Relaxed point defects in Lu2AlRe3 (P63/mmc)

Each is one defect in a periodic cell, named by the atoms that it adds and removes. Nearby atoms may have rearranged, and its site needn't be the most stable one. Unless it was free, the lattice is the bulk crystal's, which may come from another functional.

One interstitial He atom (Al2HeLu4Re6), relaxed in r2SCAN with the lattice free:
13
Lattice="5.3067 0 0.0001 7.96 -4.6338 0.0193 -0.0002 0.0369 -8.9698" pbc="T T T"
He 10.194 -4.583 -8.914
Al 13.102 -4.583 -8.914
Lu 7.986 -1.682 -8.227
Re 5.3 -1.557 -6.697
Re 9.274 -3.826 -6.595
Re 11.871 -3.818 -6.634
Lu 7.923 -1.516 -5.032
Al 13.229 -4.601 -4.429
Lu 5.27 -3.052 -3.845
Re 1.314 -0.742 -2.281
Re 7.954 -3.012 -2.179
Re 3.911 -0.75 -2.243
Lu 5.332 -2.886 -0.65
